Relaxed surfaces of Zn2GeS4 (I-4)

Miller indices refer to the conventional cell with roughly a = 5.3 Å, c = 10.4 Å. A slab's termination, or an adsorbate's site, needn't be the most stable one. Unless it was free, the lattice is the bulk crystal's, which may come from another functional.

A (001) slab (6 Ge, 24 S and 12 Zn atoms), relaxed in r2SCAN with the first 16 atoms held:
42
Lattice="7.3731 0 0 0 7.3731 0 0 0 29.9056" pbc="T T F"
Zn 5.53 1.843 12.292
Zn 1.843 5.53 12.292
S 3.599 1.77 13.595
S 0.088 1.916 13.595
S 7.285 5.457 13.595
S 3.774 5.603 13.595
Zn 0 0 14.953
Ge 3.687 0 14.953
Ge 0 3.687 14.953
Zn 3.687 3.687 14.953
S 5.457 0.088 16.31
S 5.603 3.599 16.31
S 1.77 3.774 16.31
S 1.916 7.285 16.31
Zn 1.843 1.843 17.614
Zn 5.53 5.53 17.614
Zn 5.53 5.53 8.013
S 0.02 1.745 8.211
S 3.667 1.942 8.211
S 3.433 5.457 8.305
S 0.253 5.603 8.305
Ge 0.057 0.137 9.64
Zn 3.67 0.164 9.648
Zn 0.016 3.522 9.648
Ge 3.629 3.549 9.64
S 1.793 0.109 11.041
S 1.894 3.577 11.041
S 5.433 3.787 10.969
S 5.627 7.272 10.969
S 7.272 1.746 18.937
S 3.787 1.941 18.937
S 3.577 5.48 18.865
S 0.109 5.58 18.865
Zn 0.164 3.703 20.258
Ge 3.549 3.744 20.265
Ge 0.137 7.316 20.265
Zn 3.522 7.357 20.258
S 5.456 3.94 21.601
S 5.603 7.12 21.601
S 1.942 3.707 21.694
S 1.745 7.353 21.694
Zn 5.53 1.843 21.892

A (001) slab (6 Ge, 24 S and 12 Zn atoms), relaxed in r2SCAN with the first 14 atoms held:
42
Lattice="7.3731 0 0 0 7.3731 0 0 0 28.602" pbc="T T F"
Zn 5.53 1.843 12.292
Zn 1.843 5.53 12.292
S 3.599 1.77 13.595
S 0.088 1.916 13.595
S 7.285 5.457 13.595
S 3.774 5.603 13.595
Zn 0 0 14.953
Ge 3.687 0 14.953
Ge 0 3.687 14.953
Zn 3.687 3.687 14.953
S 5.457 0.088 16.31
S 5.603 3.599 16.31
S 1.77 3.774 16.31
S 1.916 7.285 16.31
S 4.482 0.718 7.332
Zn 5.259 5.984 7.511
Zn 2.615 1.586 8.149
S 0.329 1.736 8.158
S 7.369 5.552 8.157
S 3.371 5.06 8.277
Zn 3.831 6.995 9.537
Ge 0.097 7.342 9.539
Zn 7.324 3.625 9.635
Ge 3.492 3.263 9.659
S 1.905 0.038 10.852
S 5.36 3.669 10.895
S 5.716 7.26 10.915
S 1.754 3.611 11.093
Zn 1.845 1.842 17.593
Zn 5.529 5.532 17.669
S 7.204 1.837 18.748
S 3.859 1.851 18.748
S 3.542 5.402 19
S 0.144 5.658 18.998
Zn 3.924 0.02 20.227
Ge 7.257 0.177 20.226
Ge 3.804 3.51 20.227
Zn 7.136 3.667 20.228
S 1.838 0.8 21.501
S 1.85 2.885 21.502
S 5.684 0.049 21.68
S 5.377 3.639 21.681

A (112) slab (4 Ge, 16 S and 8 Zn atoms), relaxed in r2SCAN with the first 10 atoms held:
28
Lattice="6.474 0 0 0 7.3731 0 0 0 26.1046" pbc="T T F"
Zn 2.275 0 10.845
Zn 5.512 1.843 10.845
Ge 2.275 3.687 10.845
S 5.584 5.603 13.031
S 2.383 3.599 13.074
S 2.3 0.088 13.194
S 5.484 1.77 13.175
Ge 0.176 0 13.876
Zn 0.176 3.687 13.876
Zn 3.413 5.53 13.876
S 3.459 1.684 6.797
S 0.049 7.363 6.911
S 3.397 5.546 6.952
Ge 4.521 0.024 7.765
Zn 3.899 3.517 7.93
Zn 1.41 5.999 7.954
S 1.209 1.933 9.959
S 4.481 7.301 10.031
S 4.394 3.788 10.161
S 1.087 5.456 10.153
S 3.353 5.391 16.134
S 0.384 7.323 16.114
S 0.302 3.768 16.199
Zn 1.536 1.895 16.584
Ge 4.71 3.943 17.188
Zn 4.76 6.959 17.255
S 3.677 1.862 17.369
S 5.092 5.273 18.88

A (103) slab (4 Ge, 16 S and 8 Zn atoms), relaxed in r2SCAN with the first 12 atoms held:
28
Lattice="5.2136 0 0 -2.6068 9.4594 0 0 0 24.914" pbc="T T F"
Ge 2.607 3.833 10.286
S 1.293 5.58 10.739
Zn 2.607 7.485 11.019
S 1.19 9.305 11.358
Zn 0 1.678 11.753
S 3.921 3.613 12.078
S -1.19 7.132 12.836
Ge 0 8.982 13.219
S 1.293 1.27 13.672
Zn 2.607 3.175 13.953
S 1.19 4.995 14.291
Zn 2.607 6.827 14.686
S 1.226 6.471 6.88
S 4.247 0.598 7.034
Ge 2.268 8.127 7.682
Zn -0.2 2.201 8.417
S 3.779 4.127 8.357
Zn 0.01 5.927 8.813
S -1.305 7.966 9.106
S 1.475 1.93 9.879
S 1.33 8.783 14.964
S 4.019 2.823 15.744
Ge 0 4.685 16.224
S -1.32 6.478 16.573
Zn -0.235 8.518 16.684
Zn 2.248 2.497 17.32
S 1.538 0.545 17.975
S 1.185 4.4 17.983

A (101) slab (9 Ge, 36 S and 18 Zn atoms), relaxed in r2SCAN with the first 27 atoms held:
63
Lattice="6.474 0 0 -0.1762 14.3168 0 0 0 28.6617" pbc="T T F"
S 0.108 1.365 11.652
S 2.207 6.137 11.652
S 4.306 10.91 11.652
Zn 4.375 0.923 12.328
Zn 0 5.696 12.328
Zn 2.099 10.468 12.328
S 3.309 2.94 12.892
S 5.408 7.713 12.892
S 1.033 12.485 12.892
Zn 1.138 2.347 13.498
Zn 3.237 7.12 13.498
Zn 5.336 11.892 13.498
S 0.025 4.272 14.197
S 2.124 9.045 14.197
S 4.223 13.817 14.197
Ge 4.375 3.771 14.669
Ge 0 8.544 14.669
Ge 2.099 13.316 14.669
S 1.11 0.812 15.251
S 3.209 5.584 15.251
S 5.308 10.356 15.251
S 4.482 2.289 16.334
S 0.108 7.061 16.334
S 2.207 11.833 16.334
Zn 2.275 1.847 17.01
Zn 4.375 6.619 17.01
Zn 0 11.391 17.01
S 2.188 13.873 7.412
S 1.062 6.818 8.149
S 2.633 11.953 8.133
S 5.457 1.932 8.223
Zn 0.335 0.16 8.298
S 5.749 12.463 8.766
Zn 3.316 1.378 8.959
S 2.084 3.258 9.107
Zn 5.594 6.497 9.198
S 4.156 8.199 9.235
Zn 0.868 10.999 9.269
Ge 2.192 7.513 9.868
Ge 0.12 2.901 9.986
Ge 3.965 12.412 10.087
S 5.314 4.647 10.535
S 0.956 9.339 10.657
S 2.935 14.233 10.708
S 1.192 3.846 17.391
S 3.215 8.574 17.592
S 5.494 13.345 17.826
Zn 5.617 3.23 18.198
Zn 3.206 12.872 18.22
Zn 1.107 7.81 18.354
S 4.303 5.121 18.785
S -0.038 9.922 18.848
S 2.434 0.544 18.889
Ge 4.282 9.371 19.373
Ge 2.098 4.096 19.506
Ge 0.323 0.184 19.566
S 3.294 11.288 19.983
S 5.633 1.927 20.052
S 1.162 6.28 20.053
Zn 5.478 11.899 20.188
Zn 3.371 6.617 20.32
S 4.525 8.256 21.212
S 0.365 13.175 21.295
